Relaxed structures from a DFT study of these cases:
- an O vacancy with added H near the interface of amorphous HfO2 on amorphous In3GaZn2O8
- an O vacancy near the interface of amorphous HfO2 on amorphous In3GaZn2O8

They can include metastable forms and reference structures, such as a clean host or a free molecule. Learned potentials proposed many of the starting structures, and made any amorphous part.

A periodic cell (Ga10HHf40In30O159Zn20, charge +3), relaxed in r2SCAN:
260
Lattice="11 0 0 0 11 0 0 0 26.6804" pbc="T T T"
O 4.329 5.765 0.334
In 1.715 9.3 0.314
O 5.081 0.006 0.516
O 3.477 8.294 0.728
Ga 0.841 4.114 0.752
O 10.495 5.414 0.898
In 9.629 1.857 0.983
Zn 5.069 1.888 1.078
O 0.39 7.818 1.144
O 6.979 5.322 1.44
Zn 6.898 7.425 1.439
O 7.407 9.671 1.493
O 8.848 7.365 1.599
In 9.621 9.405 1.829
O 0.561 2.651 1.917
O 1.929 5.069 2.01
In 4.847 9.535 2.004
O 0.707 10.238 1.953
In 1.849 0.991 2.086
In 3.656 6.515 2.129
Zn 7.224 0.412 2.342
In 8.867 5.284 2.334
O 3.559 2.194 2.404
Ga 0.728 6.487 2.42
O 9.232 0.418 2.502
O 6.389 2.264 2.543
Zn 5.926 4.122 2.483
O 9.114 3.216 2.762
O 5.376 7.628 2.77
O 3.13 10.439 2.983
Zn 3.015 3.812 3.331
O 2.12 7.358 3.306
O 4.588 5.032 3.485
O 5.793 10.708 3.584
O 10.509 5.907 3.671
Zn 4.3 0.926 3.8
In 1.562 9.259 3.777
O 10.281 9.097 3.924
Zn 7.749 2.431 3.98
In 10.959 3.456 3.976
O 0.688 1.319 4.238
O 7.883 5.638 4.236
In 9.963 0.144 4.541
In 5.765 6.588 4.67
In 9.239 7.381 4.693
O 1.841 3.885 4.853
O 7.276 8.094 4.912
O 8.018 0.686 4.973
O 3.509 1.425 5.435
In 6.65 9.944 5.372
O 7.034 3.091 5.676
O 9.762 3.658 5.652
Ga 8.057 4.658 5.846
O 3.852 6.896 5.752
O 1.869 9.198 5.841
In 1.543 1.402 6.196
In 2.6 5.258 6.242
O 6.286 5.487 6.357
O 4.736 9.736 6.369
O 10.728 0.112 6.531
O 9.872 7.997 6.571
Ga 3.399 8.451 6.597
Ga 4.239 0.466 6.827
Zn 5.468 3.589 6.837
In 7.619 1.447 6.973
Zn 0.3 9.222 6.976
O 7.46 10.373 7.259
O 5.554 1.577 7.424
O 8.782 5.37 7.429
O 0.967 5.569 7.443
O 3.788 4.179 7.511
In 10.509 4.022 7.676
O 2.715 0.445 7.838
O 0.831 2.353 7.946
Ga 9.096 7.112 7.939
O 9.052 2.335 8.126
Zn 6.429 6.05 8.156
O 2.973 8.132 8.423
In 10.328 0.611 8.566
O 6.352 4.077 8.794
O 7.504 7.587 8.776
O 0.518 9.766 8.89
Zn 1.303 6.621 9.012
In 7.028 9.697 9.149
O 10.334 7.046 9.306
Zn 5.383 1.288 9.406
Zn 2.114 2.091 9.379
In 2.629 10.017 9.4
In 4.359 4.443 9.541
O 4.884 10.372 9.671
O 7.241 1.168 9.752
In 7.994 3.352 9.796
O 10.002 4.285 9.814
O 5.302 6.409 9.792
O 9.071 10.037 9.774
O 4.001 2.452 9.931
O 2.669 5.6 10.165
Ga 10.509 8.789 10.275
O 10.433 1.232 10.526
In 3.642 7.428 10.464
O 1.296 7.845 10.726
O 2.309 0.514 10.762
Ga 9.754 5.929 10.833
In 6.942 7.048 11.076
O 1.65 3.005 11.178
O 7.97 5.255 11.246
O 6.589 9.091 11.198
In 8.531 0.58 11.265
O 9.121 7.668 11.384
In 10.611 3.083 11.589
Ga 5.074 10.092 11.627
O 3.468 9.073 11.68
Zn 0.734 0.376 11.814
O 8.503 2.696 11.801
In 3.55 1.937 11.959
In 2.079 4.842 12.063
O 10.873 9.655 12.075
O 4.049 4.039 12.2
O 10.9 5.261 12.177
O 5.404 0.874 12.339
O 5.405 6.674 12.63
In 1.422 8.288 12.781
Zn 8.066 4.204 12.967
In 9.188 8.815 13.128
O 8.1 10.748 13.093
O 10.799 1.512 13.155
Ga 5.012 5.042 13.357
O 2.27 6.421 13.506
O 2.617 0.99 13.606
O 5.172 9.805 13.687
O 1.231 3.837 13.914
O 6.423 3.991 13.927
O 10.723 7.526 13.945
Zn 5.852 7.992 13.974
Hf 6.35 0.366 14.221
O 7.736 7.925 14.223
Zn 3.335 10.32 14.294
O 9.319 4.599 14.396
Hf 0.127 5.602 14.371
Zn 9.688 0.701 14.623
Hf 1.118 1.97 14.64
O 2.244 8.736 14.755
O 4.293 5.112 15.143
O 0.355 10.876 15.335
O 5.234 1.864 15.447
Hf 3.1 6.902 15.422
O 8.033 0.421 15.454
Zn 8.477 6.758 15.467
H 2.859 3.683 15.556
O 10.46 2.398 15.74
O 4.91 7.803 15.69
Hf 5.925 3.847 15.883
O 1.553 5.728 16.012
O 2.541 2.915 16.08
O 5.828 10.507 16.112
O 7.204 5.396 16.207
O 2.909 10.858 16.219
O 10.083 5.958 16.28
O 7.591 2.774 16.403
Hf 9.294 3.909 16.41
Hf 1.237 9.69 16.621
Hf 4.447 0.753 16.981
O 7.641 7.741 17.111
Hf 5.853 8.751 17.184
O 2.466 7.809 17.32
Hf 7.886 0.919 17.366
O 10.754 8.278 17.396
O 0.049 4.095 17.698
Hf 0.627 6.442 17.723
O 9.48 10.619 17.723
Hf 1.895 3.39 17.966
O 5.617 4.282 18.031
Hf 7.05 5.914 18.172
O 9.29 2.023 18.335
O 8.549 4.592 18.259
O 6.057 1.228 18.359
Hf 8.999 8.736 18.415
O 4.474 9.933 18.378
O 1.285 10.643 18.441
O 3.488 2 18.463
O 5.285 7.281 18.465
O 7.209 9.9 18.516
O 2.184 5.143 18.791
O 0.984 2.058 19.137
Hf 10.504 0.514 19.27
Hf 3.548 8.132 19.373
Hf 5.273 2.902 19.525
Hf 9.977 3.655 19.52
O 10.651 5.905 19.531
O 8.228 7.089 19.494
O 1.477 7.715 19.753
Hf 2.525 0.697 20.01
O 9.991 9.429 20.049
Hf 5.936 10.603 20.026
O 6.927 2.773 20.468
O 4.583 1.075 20.612
Hf 1.489 5.783 20.706
O 3.6 6.584 20.667
O 2.744 9.732 20.68
O 9.884 1.913 20.756
O 8.731 4.551 20.791
O 5.071 9.011 20.853
O 0.702 0.17 21
O 0.505 3.975 21.014
O 4.377 3.79 21.091
Hf 9.258 6.41 21.161
Hf 0.719 9.081 21.225
O 7.353 10.728 21.346
O 2.365 1.942 21.64
O 0.087 7.003 21.909
Hf 0.383 2.133 22.111
Hf 7.505 3.641 22.144
O 8.046 7.695 22.118
O 6.38 5.338 22.332
Hf 4.359 5.573 22.297
O 2.227 5.662 22.573
Hf 3.915 9.173 22.6
Hf 4.171 2.178 22.672
Hf 8.237 9.614 22.676
O 1.987 8.589 22.811
O 10.247 9.445 22.814
O 4.235 0.075 23.072
O 8.771 5.373 23.119
O 6.201 2.408 23.228
O 8.913 2.657 23.317
O 4.824 7.43 23.269
O 4.023 4.06 23.613
O 0.642 0.693 23.741
O 0.47 3.268 23.811
Hf 7.223 6.694 23.835
Hf 1.328 6.918 23.875
O 7.271 8.749 24.251
O 8.641 10.989 24.252
O 3.231 1.852 24.539
Hf 9.758 4.206 24.562
Hf 7.531 1.744 24.72
Hf 10.516 10.282 24.728
O 3.757 9.236 24.833
O 6.137 0.244 24.929
O 10.894 5.947 24.901
O 5.717 5.807 24.976
O 2.807 6.335 25.038
Hf 4.134 0.144 25.278
Hf 1.198 1.906 25.308
O 0.599 8.536 25.257
O 8.047 3.569 25.5
O 8.351 6.382 25.514
Hf 3.879 4.334 25.608
Hf 4.468 7.423 25.635
Hf 7.275 9.936 26.107
O 10.861 0.587 26.229
O 10.608 3.135 26.195
O 9.286 9.196 26.232
O 5.306 3.151 26.333
O 2.179 3.542 26.286
Zn 6.764 4.746 26.308
Hf 10.005 7.149 26.376
O 2.4 0.346 26.515
O 6.067 8.291 26.53
O 7.943 1 26.649

A periodic cell (Ga10HHf40In30O159Zn20, charge +3), relaxed in HSE06:
260
Lattice="11 0 0 0 11 0 0 0 26.6804" pbc="T T T"
O 4.328 5.809 0.332
In 1.712 9.288 0.313
O 5.063 0.034 0.534
O 3.484 8.325 0.72
Ga 0.836 4.111 0.761
O 10.495 5.416 0.903
In 9.648 1.851 0.988
Zn 5.077 1.909 1.103
O 0.399 7.818 1.134
O 7.013 5.34 1.439
Zn 6.903 7.438 1.439
O 7.426 9.691 1.481
O 8.858 7.387 1.586
In 9.623 9.421 1.826
O 0.589 2.626 1.912
O 0.708 10.242 1.943
In 1.887 0.979 1.998
O 1.932 5.093 1.984
In 4.839 9.556 2.004
In 3.662 6.544 2.124
Zn 7.219 0.417 2.349
In 8.887 5.299 2.347
O 3.559 2.192 2.421
Ga 0.734 6.496 2.417
O 9.234 0.429 2.506
O 6.428 2.293 2.536
Zn 5.947 4.15 2.476
O 9.157 3.236 2.772
O 5.372 7.657 2.768
O 3.112 10.442 2.97
Zn 3.017 3.841 3.297
O 2.125 7.388 3.276
O 4.599 5.062 3.459
O 5.775 10.722 3.586
O 10.495 5.974 3.662
Zn 4.25 0.911 3.825
In 1.551 9.27 3.766
O 10.273 9.12 3.921
Zn 7.772 2.443 3.981
In 10.975 3.423 3.999
O 7.889 5.655 4.238
O 0.644 1.338 4.304
In 9.947 0.145 4.549
In 5.755 6.602 4.669
In 9.228 7.405 4.685
O 1.836 3.981 4.795
O 7.264 8.109 4.904
O 8.01 0.68 4.976
In 6.632 9.948 5.367
O 3.457 1.401 5.462
O 7.049 3.098 5.678
O 9.768 3.681 5.65
Ga 8.061 4.669 5.84
O 3.834 6.903 5.754
O 1.853 9.208 5.827
In 1.509 1.304 6.239
In 2.583 5.264 6.242
O 6.287 5.5 6.339
O 4.719 9.75 6.345
O 10.688 0.072 6.553
O 9.866 7.961 6.569
Ga 3.387 8.466 6.586
Ga 4.233 0.469 6.841
Zn 5.477 3.604 6.834
In 7.602 1.447 6.966
Zn 0.286 9.197 6.984
O 7.407 10.387 7.264
O 5.544 1.589 7.415
O 8.769 5.348 7.437
O 3.799 4.216 7.496
O 0.964 5.523 7.465
In 10.495 3.989 7.671
O 2.715 0.419 7.857
O 0.814 2.319 7.949
Ga 9.085 7.085 7.937
O 9.042 2.307 8.115
Zn 6.424 6.036 8.152
O 2.983 8.164 8.415
In 10.296 0.587 8.58
O 6.348 4.078 8.803
O 7.494 7.579 8.757
O 0.503 9.755 8.905
Zn 1.254 6.547 9.054
In 7.02 9.668 9.143
O 10.306 7.033 9.316
Zn 5.382 1.294 9.405
Zn 2.096 2.081 9.396
In 2.62 10.015 9.418
In 4.349 4.435 9.519
O 4.906 10.382 9.66
O 7.239 1.223 9.778
In 7.991 3.345 9.792
O 9.983 4.27 9.807
O 5.283 6.394 9.793
O 9.045 10.038 9.774
O 3.991 2.46 9.938
O 2.67 5.578 10.177
Ga 10.492 8.777 10.276
In 3.615 7.419 10.406
O 10.413 1.219 10.53
O 1.28 7.816 10.724
O 2.303 0.507 10.773
Ga 9.729 5.915 10.841
In 6.912 7.022 11.074
O 1.635 2.997 11.184
O 7.957 5.251 11.243
O 6.567 9.055 11.174
In 8.512 0.591 11.265
O 9.097 7.658 11.381
In 10.605 3.072 11.579
O 3.47 9.054 11.618
Ga 5.071 10.075 11.609
Zn 0.715 0.363 11.812
O 8.515 2.703 11.802
In 3.548 1.927 11.959
In 2.077 4.822 12.071
O 10.867 9.63 12.068
O 4.027 4.014 12.238
O 10.894 5.244 12.164
O 5.387 0.853 12.335
O 5.443 6.638 12.66
In 1.399 8.253 12.77
Zn 8.053 4.192 12.972
In 9.172 8.803 13.111
O 8.077 10.73 13.067
O 10.802 1.506 13.157
Ga 5.005 5.018 13.375
O 2.261 6.408 13.498
O 2.624 0.999 13.609
O 5.162 9.793 13.675
O 1.224 3.842 13.91
O 6.416 3.97 13.942
O 10.706 7.513 13.923
Zn 5.863 7.984 13.977
Hf 6.353 0.343 14.209
O 7.746 7.977 14.268
Zn 3.326 10.314 14.291
O 9.306 4.621 14.399
Hf 0.124 5.596 14.361
Hf 1.123 1.975 14.629
Zn 9.706 0.721 14.658
O 2.23 8.727 14.726
O 4.293 5.103 15.157
O 8.033 0.433 15.44
Hf 3.094 6.904 15.414
O 0.385 10.905 15.361
O 5.244 1.853 15.467
Zn 8.474 6.754 15.468
H 2.862 3.681 15.566
O 10.461 2.416 15.727
O 4.903 7.798 15.692
Hf 5.929 3.84 15.896
O 1.55 5.732 16
O 2.531 2.917 16.079
O 5.842 10.497 16.11
O 7.206 5.389 16.219
O 2.937 10.823 16.227
O 10.093 5.957 16.277
O 7.599 2.775 16.414
Hf 9.297 3.919 16.41
Hf 1.252 9.688 16.631
Hf 4.462 0.737 16.987
O 7.646 7.729 17.129
Hf 5.86 8.74 17.178
O 2.451 7.809 17.3
Hf 7.89 0.921 17.358
O 10.756 8.28 17.402
O 0.052 4.093 17.701
Hf 0.631 6.44 17.711
O 9.475 10.62 17.728
Hf 1.896 3.387 17.967
O 5.632 4.277 18.047
Hf 7.061 5.911 18.182
O 9.297 2.018 18.336
O 8.564 4.595 18.258
O 6.066 1.22 18.363
Hf 9.004 8.736 18.419
O 4.491 9.921 18.379
O 1.291 10.647 18.443
O 3.497 2.001 18.458
O 5.293 7.278 18.466
O 7.21 9.891 18.513
O 2.182 5.143 18.782
O 0.995 2.057 19.139
Hf 10.51 0.515 19.27
Hf 3.573 8.125 19.395
Hf 5.28 2.893 19.537
Hf 9.982 3.655 19.519
O 10.665 5.911 19.533
O 8.241 7.09 19.501
O 1.504 7.717 19.763
Hf 2.527 0.701 20.013
O 10.006 9.436 20.044
Hf 5.938 10.594 20.018
O 6.93 2.764 20.479
O 4.586 1.068 20.604
Hf 1.5 5.787 20.7
O 3.614 6.563 20.664
O 2.748 9.739 20.685
O 9.898 1.916 20.753
O 8.729 4.551 20.784
O 5.061 9.003 20.85
O 0.71 0.175 20.995
O 0.509 3.978 21.008
O 4.397 3.78 21.11
Hf 9.273 6.402 21.158
Hf 0.729 9.084 21.221
O 7.35 10.696 21.342
O 2.376 1.944 21.642
O 0.102 7.006 21.905
Hf 0.394 2.14 22.105
Hf 7.509 3.644 22.148
O 8.069 7.686 22.125
O 6.386 5.342 22.344
Hf 4.363 5.574 22.311
O 2.235 5.666 22.57
Hf 3.917 9.185 22.608
Hf 4.179 2.182 22.683
Hf 8.248 9.604 22.675
O 1.995 8.592 22.809
O 10.258 9.447 22.812
O 4.253 0.084 23.08
O 8.781 5.365 23.107
O 6.211 2.408 23.236
O 8.913 2.663 23.321
O 4.819 7.439 23.263
O 4.032 4.061 23.629
O 0.643 0.704 23.733
O 0.459 3.27 23.811
Hf 7.24 6.688 23.833
Hf 1.336 6.923 23.868
O 7.287 8.742 24.249
O 8.649 10.978 24.245
O 3.231 1.845 24.545
Hf 9.751 4.222 24.572
Hf 7.552 1.742 24.713
Hf 10.531 10.287 24.721
O 3.768 9.25 24.824
O 6.148 0.251 24.95
O 10.909 5.954 24.903
O 5.726 5.832 24.982
O 2.823 6.348 25.028
Hf 4.144 0.151 25.287
Hf 1.194 1.925 25.292
O 0.615 8.547 25.254
O 8.036 3.572 25.485
O 8.379 6.36 25.496
Hf 3.865 4.372 25.619
Hf 4.481 7.445 25.632
Hf 7.304 9.94 26.101
O 10.872 0.6 26.213
O 10.602 3.141 26.202
O 9.309 9.2 26.226
O 2.169 3.554 26.279
Zn 6.761 4.746 26.312
O 5.277 3.207 26.385
Hf 10.011 7.151 26.385
O 2.399 0.338 26.52
O 6.077 8.316 26.528
O 7.977 1.006 26.635

A periodic cell (Ga10HHf40In30O159Zn20, charge +3), relaxed in HSE06:
260
Lattice="11 0 0 0 11 0 0 0 26.6804" pbc="T T T"
O 4.316 5.81 0.334
In 1.703 9.283 0.304
O 5.052 0.035 0.54
O 3.472 8.321 0.727
Ga 0.821 4.105 0.763
O 10.489 5.415 0.906
In 9.639 1.844 0.984
Zn 5.069 1.907 1.106
O 0.394 7.815 1.134
O 7.008 5.337 1.436
Zn 6.896 7.435 1.435
O 7.42 9.689 1.479
O 8.852 7.385 1.586
In 9.617 9.419 1.822
O 0.581 2.619 1.914
O 0.702 10.237 1.942
In 1.883 0.973 1.988
O 1.925 5.087 1.985
In 4.833 9.551 2
In 3.657 6.544 2.128
Zn 7.212 0.416 2.34
In 8.881 5.298 2.346
O 3.552 2.187 2.424
Ga 0.729 6.492 2.416
O 9.228 0.427 2.505
O 6.423 2.292 2.535
Zn 5.938 4.149 2.47
O 9.155 3.236 2.777
O 5.37 7.654 2.772
O 3.107 10.439 2.971
Zn 3.012 3.838 3.291
O 2.118 7.38 3.284
O 4.595 5.06 3.462
O 5.771 10.72 3.585
O 10.492 5.97 3.662
Zn 4.241 0.905 3.826
In 1.548 9.265 3.762
O 10.272 9.12 3.921
Zn 7.768 2.44 3.974
In 10.975 3.42 3.998
O 7.891 5.654 4.241
O 0.642 1.338 4.311
In 9.949 0.143 4.548
In 5.762 6.597 4.668
In 9.23 7.405 4.682
O 1.838 3.974 4.795
O 7.268 8.107 4.909
O 8.012 0.679 4.971
In 6.632 9.948 5.36
O 3.462 1.397 5.468
O 7.064 3.097 5.678
O 9.782 3.689 5.66
Ga 8.076 4.668 5.842
O 3.843 6.902 5.755
O 1.861 9.21 5.827
In 1.513 1.295 6.241
In 2.596 5.258 6.232
O 6.298 5.497 6.342
O 4.727 9.749 6.355
O 10.69 0.07 6.559
O 9.878 7.955 6.566
Ga 3.393 8.465 6.585
Ga 4.242 0.47 6.847
Zn 5.491 3.6 6.825
In 7.62 1.445 6.957
Zn 0.293 9.198 6.982
O 7.419 10.386 7.253
O 5.56 1.588 7.415
O 3.813 4.209 7.489
O 8.775 5.343 7.452
O 0.986 5.519 7.467
In 10.515 3.989 7.676
O 2.727 0.42 7.868
Ga 9.103 7.084 7.937
O 0.824 2.312 7.955
O 9.058 2.299 8.116
Zn 6.453 6.027 8.153
O 2.996 8.157 8.418
In 10.315 0.582 8.595
O 6.368 4.063 8.806
O 7.514 7.583 8.762
O 0.525 9.748 8.905
Zn 1.295 6.564 9.037
In 7.039 9.693 9.135
O 10.335 7.027 9.307
Zn 5.402 1.314 9.404
Zn 2.111 2.071 9.393
In 2.64 10.012 9.43
In 4.368 4.434 9.505
O 4.914 10.41 9.676
O 7.258 1.205 9.783
In 8.021 3.331 9.783
O 10.016 4.248 9.818
O 5.311 6.388 9.793
O 9.069 10.034 9.771
O 4.003 2.464 9.95
O 2.701 5.576 10.181
Ga 10.515 8.776 10.275
In 3.649 7.419 10.407
O 10.421 1.204 10.554
O 1.303 7.802 10.72
O 2.297 0.505 10.777
Ga 9.776 5.908 10.821
In 6.962 7.052 11.036
O 1.655 2.988 11.191
O 7.989 5.267 11.211
O 6.592 9.076 11.15
In 8.524 0.578 11.281
O 9.134 7.653 11.378
In 10.625 3.034 11.616
O 3.496 9.064 11.603
Ga 5.103 10.093 11.617
O 8.507 2.706 11.813
Zn 0.735 0.358 11.869
In 3.534 1.907 11.959
In 2.085 4.811 12.064
O 10.896 9.615 12.07
O 10.903 5.217 12.174
O 4.056 4.009 12.256
O 5.424 0.913 12.367
O 5.509 6.687 12.644
In 1.425 8.222 12.762
Zn 8.172 4.281 12.914
In 9.207 8.807 13.11
O 8.059 10.695 13.056
O 10.847 1.506 13.199
H 6.062 3.128 13.313
Ga 4.904 5.149 13.356
O 2.367 6.397 13.473
O 2.654 0.952 13.612
O 5.191 9.796 13.649
O 6.385 3.921 13.762
O 1.284 3.855 13.93
O 10.738 7.475 13.903
Zn 5.897 8.002 14.006
Hf 6.384 0.331 14.226
O 7.78 7.982 14.26
Zn 3.35 10.257 14.3
O 9.301 4.619 14.398
Hf 0.137 5.569 14.375
Zn 9.795 0.786 14.748
Hf 1.248 2.012 14.695
O 2.217 8.691 14.706
O 4.421 5.215 15.148
O 5.248 1.976 15.347
O 8.08 0.451 15.429
Hf 3.098 6.923 15.437
O 0.468 10.947 15.423
Zn 8.496 6.804 15.5
O 10.53 2.482 15.736
O 4.88 7.894 15.688
Hf 5.88 3.904 16.002
O 1.555 5.716 15.993
O 5.814 10.651 16.137
O 2.598 2.416 16.249
O 7.173 5.422 16.158
O 10.086 5.959 16.264
O 3.072 10.609 16.261
O 7.565 2.803 16.367
Hf 9.279 3.92 16.417
Hf 1.282 9.681 16.674
Hf 4.27 0.998 16.863
O 7.598 7.793 17.114
Hf 5.782 8.866 17.192
Hf 7.804 0.928 17.34
O 2.439 7.786 17.307
O 10.746 8.28 17.406
O 0.012 4.122 17.707
Hf 0.63 6.418 17.712
O 9.438 10.651 17.715
Hf 1.854 3.321 17.881
O 5.586 4.289 18.009
O 8.516 4.64 18.232
Hf 7.046 6.014 18.157
O 5.936 1.29 18.276
O 9.232 2.047 18.304
O 5.295 7.296 18.449
Hf 8.996 8.775 18.397
O 4.466 9.879 18.471
O 7.177 9.966 18.499
O 1.29 10.657 18.458
O 3.457 2.046 18.584
O 2.151 5.111 18.755
O 0.938 2.065 19.119
Hf 10.473 0.542 19.258
Hf 3.576 8.124 19.425
Hf 9.944 3.673 19.502
O 10.646 5.92 19.533
O 8.228 7.123 19.481
Hf 5.242 2.9 19.55
O 1.507 7.713 19.776
Hf 2.496 0.711 20.038
O 9.994 9.448 20.025
Hf 5.878 10.603 20.023
O 6.907 2.737 20.468
O 4.574 1.082 20.646
O 9.851 1.926 20.732
Hf 1.494 5.763 20.675
O 3.622 6.535 20.662
O 2.726 9.75 20.718
O 8.676 4.57 20.756
O 5.048 9.001 20.895
O 0.669 0.19 20.991
O 0.454 3.982 21.016
O 4.386 3.783 21.138
Hf 9.262 6.406 21.149
Hf 0.71 9.086 21.22
O 7.322 10.679 21.329
O 2.338 1.956 21.66
O 0.088 7.004 21.901
Hf 0.344 2.147 22.102
Hf 7.491 3.633 22.132
O 8.049 7.68 22.116
Hf 4.349 5.576 22.329
O 6.373 5.333 22.358
O 2.217 5.654 22.557
Hf 3.889 9.192 22.629
Hf 4.156 2.187 22.691
Hf 8.221 9.6 22.666
O 1.966 8.592 22.821
O 10.234 9.445 22.801
O 4.227 0.09 23.1
O 8.78 5.362 23.092
O 6.196 2.405 23.235
O 8.904 2.659 23.304
O 4.788 7.44 23.281
O 4.016 4.061 23.645
O 0.617 0.703 23.729
O 0.439 3.27 23.814
Hf 7.237 6.678 23.832
Hf 1.32 6.909 23.854
O 7.273 8.731 24.25
O 8.63 10.972 24.241
O 3.21 1.849 24.559
Hf 9.733 4.226 24.569
Hf 7.538 1.736 24.703
Hf 10.513 10.28 24.712
O 3.744 9.253 24.842
O 10.902 5.947 24.905
O 6.134 0.248 24.951
O 5.721 5.837 24.986
O 2.81 6.341 25.024
Hf 4.129 0.156 25.295
Hf 1.173 1.924 25.286
O 0.594 8.538 25.253
O 8.016 3.568 25.47
O 8.381 6.343 25.491
Hf 3.842 4.37 25.628
Hf 4.469 7.441 25.63
Hf 7.293 9.935 26.098
O 10.857 0.592 26.208
O 10.582 3.139 26.204
O 9.295 9.194 26.224
O 2.15 3.548 26.283
Zn 6.746 4.739 26.311
O 5.261 3.212 26.397
Hf 10.009 7.15 26.381
O 2.384 0.336 26.527
O 6.061 8.318 26.533
O 7.964 1.004 26.631
